Relaxed surfaces of AlIrV2O8 (C2/m)

Miller indices refer to the conventional cell with roughly a = 9.8 Å, b = 8.8 Å, c = 6.8 Å, beta = 107.0°. A slab's termination, or an adsorbate's site, needn't be the most stable one. Unless it was free, the lattice is the bulk crystal's, which may come from another functional.

A (110) slab with H2O added as an adsorbate (4 Al, 2 H, 4 Ir, 33 O and 8 V atoms), relaxed in r2SCAN+U with the first 14 atoms held:
51
Lattice="6.5886 0 0 -1.4419 6.6191 0 0 0 25.9092" pbc="T T F"
O 5.431 0.136 6.099
O 4.235 3.084 6.307
O 2.386 4.694 6.334
O -0.475 5.102 6.458
O 2.573 0.721 6.572
Ir 2.302 2.684 6.63
Al 4.287 5.02 6.604
O 0.33 2.342 6.656
V 5.4 1.68 6.859
V 1.022 5.71 7
O 4.292 5.157 8.378
O 4.931 1.444 8.453
O 2.019 2.787 8.494
O 1.27 5.596 8.667
V 4.573 5.024 10.015
V 1.59 2.385 10.075
Ir 4.74 1.462 10.43
O 0.092 1.738 10.355
O 4.464 3.4 10.412
O 2.757 1.056 10.467
O -0.529 5.629 10.485
Al 1.284 5.777 10.475
O 3.244 6.052 10.819
O 1.541 3.964 10.955
O 4.5 1.42 12.456
O 1.37 5.957 12.584
O 3.293 4.339 12.934
Al 3.332 6.23 12.92
O 5.146 6.383 12.913
O 1.592 1.994 13.004
Ir 1.311 3.932 12.982
O -0.639 3.64 13.089
V 4.443 2.997 13.349
V 1.486 0.367 13.384
O 3.373 6.419 14.741
O 3.996 2.602 14.914
O 1.777 0.218 15.021
O 1.159 3.977 14.952
V 3.63 6.342 16.403
V 0.698 3.734 16.541
Al 1.809 0.39 16.782
Ir 3.816 2.748 16.844
O 5.767 3.081 16.753
O 3.54 4.72 16.879
O -0.019 0.325 16.961
O 3.708 0.717 17.084
O 1.83 2.319 17.105
O 0.67 5.276 17.332
O 3.623 2.99 18.931
H 2.676 2.775 19.019
H 3.671 3.958 19.004

A (110) slab with NH3 added as an adsorbate (4 Al, 3 H, 4 Ir, 1 N, 32 O and 8 V atoms), relaxed in r2SCAN+U with the first 14 atoms held:
52
Lattice="6.5886 0 0 -1.4419 6.6191 0 0 0 25.9092" pbc="T T F"
O 5.431 0.136 6.099
O 4.235 3.084 6.307
O 2.386 4.694 6.334
O -0.475 5.102 6.458
O 2.573 0.721 6.572
Ir 2.302 2.684 6.63
Al 4.287 5.02 6.604
O 0.33 2.342 6.656
V 5.4 1.68 6.859
V 1.022 5.71 7
O 4.292 5.157 8.378
O 4.931 1.444 8.453
O 2.019 2.787 8.494
O 1.27 5.596 8.667
V 4.573 5.021 10.015
V 1.591 2.382 10.075
Ir 4.74 1.457 10.428
O 0.093 1.731 10.351
O 4.459 3.397 10.414
O 2.756 1.056 10.473
O -0.53 5.63 10.483
Al 1.284 5.774 10.477
O 3.244 6.048 10.82
O 1.535 3.96 10.961
O 4.501 1.412 12.452
O 1.367 5.954 12.584
O 3.292 4.336 12.928
Al 3.333 6.227 12.921
O 5.149 6.377 12.916
O 1.597 1.988 13.013
Ir 1.31 3.928 12.988
O -0.641 3.635 13.096
V 4.435 2.992 13.342
V 1.486 0.36 13.389
O 3.381 6.417 14.743
O 3.988 2.598 14.897
O 1.778 0.2 15.029
O 1.16 3.971 14.962
V 3.645 6.318 16.405
V 0.72 3.714 16.552
Al 1.817 0.369 16.787
O 5.787 3.053 16.77
Ir 3.831 2.722 16.866
O 3.544 4.699 16.865
O -0.011 0.302 16.993
O 3.723 0.685 17.107
O 1.838 2.296 17.105
O 0.672 5.257 17.361
N 3.785 2.904 18.913
H 2.813 2.891 19.215
H 4.204 3.796 19.16
H 4.287 2.149 19.371

A (110) slab with NH3 added as an adsorbate (4 Al, 3 H, 4 Ir, 1 N, 32 O and 8 V atoms), relaxed in r2SCAN+U with the first 14 atoms held:
52
Lattice="6.5886 0 0 -1.4419 6.6191 0 0 0 25.9092" pbc="T T F"
O 5.431 0.136 6.099
O 4.235 3.084 6.307
O 2.386 4.694 6.334
O -0.475 5.102 6.458
O 2.573 0.721 6.572
Ir 2.302 2.684 6.63
Al 4.287 5.02 6.604
O 0.33 2.342 6.656
V 5.4 1.68 6.859
V 1.022 5.71 7
O 4.292 5.157 8.378
O 4.931 1.444 8.453
O 2.019 2.787 8.494
O 1.27 5.596 8.667
V 4.573 5.024 10.015
V 1.589 2.386 10.075
Ir 4.74 1.462 10.429
O 0.092 1.739 10.355
O 4.464 3.4 10.413
O 2.756 1.057 10.468
O -0.529 5.629 10.485
Al 1.285 5.778 10.476
O 3.243 6.053 10.817
O 1.54 3.965 10.958
O 4.501 1.419 12.454
O 1.371 5.959 12.588
O 3.296 4.348 12.931
Al 3.335 6.235 12.924
O 5.15 6.389 12.912
O 1.598 1.995 13.017
Ir 1.316 3.933 12.986
O -0.635 3.639 13.094
V 4.441 3 13.341
V 1.489 0.366 13.391
O 3.391 6.432 14.747
O 3.99 2.608 14.895
O 1.777 0.202 15.03
O 1.171 3.977 14.957
V 3.653 6.324 16.407
V 0.727 3.717 16.547
Al 1.825 0.374 16.788
O 5.795 3.058 16.763
Ir 3.84 2.729 16.865
O 3.561 4.701 16.857
O -0.001 0.303 17.003
O 3.729 0.692 17.112
O 1.849 2.3 17.098
O 0.688 5.259 17.351
N 3.801 2.889 18.912
H 2.844 2.744 19.23
H 4.101 3.826 19.167
H 4.409 2.204 19.347

A (110) slab (4 Al, 4 Ir, 32 O and 8 V atoms), relaxed in r2SCAN+U with the first 14 atoms held:
48
Lattice="6.5886 0 0 -1.4419 6.6191 0 0 0 25.9092" pbc="T T F"
O 5.431 0.136 6.099
O 4.235 3.084 6.307
O 2.386 4.694 6.334
O -0.475 5.102 6.458
O 2.573 0.721 6.572
Ir 2.302 2.684 6.63
Al 4.287 5.02 6.604
O 0.33 2.342 6.656
V 5.4 1.68 6.859
V 1.022 5.71 7
O 4.292 5.157 8.378
O 4.931 1.444 8.453
O 2.019 2.787 8.494
O 1.27 5.596 8.667
V 4.572 5.024 10.016
V 1.592 2.385 10.075
Ir 4.74 1.461 10.429
O 0.093 1.741 10.354
O 4.462 3.4 10.413
O 2.758 1.055 10.465
O -0.53 5.629 10.486
Al 1.284 5.778 10.477
O 3.243 6.052 10.82
O 1.549 3.967 10.953
O 4.5 1.423 12.454
O 1.364 5.956 12.585
O 3.291 4.334 12.94
Al 3.323 6.23 12.929
O 5.136 6.38 12.923
O 1.587 1.988 12.995
Ir 1.309 3.928 12.977
O -0.632 3.648 13.051
V 4.457 3.004 13.331
V 1.478 0.364 13.391
O 3.336 6.412 14.739
O 4.028 2.604 14.913
O 1.761 0.23 15.028
O 1.12 3.944 14.953
V 3.587 6.297 16.405
V 0.652 3.709 16.547
Al 1.764 0.368 16.802
Ir 3.75 2.705 16.778
O 5.722 3.045 16.752
O 3.477 4.667 16.835
O -0.061 0.285 16.946
O 3.667 0.694 17.073
O 1.817 2.303 17.098
O 0.621 5.252 17.308
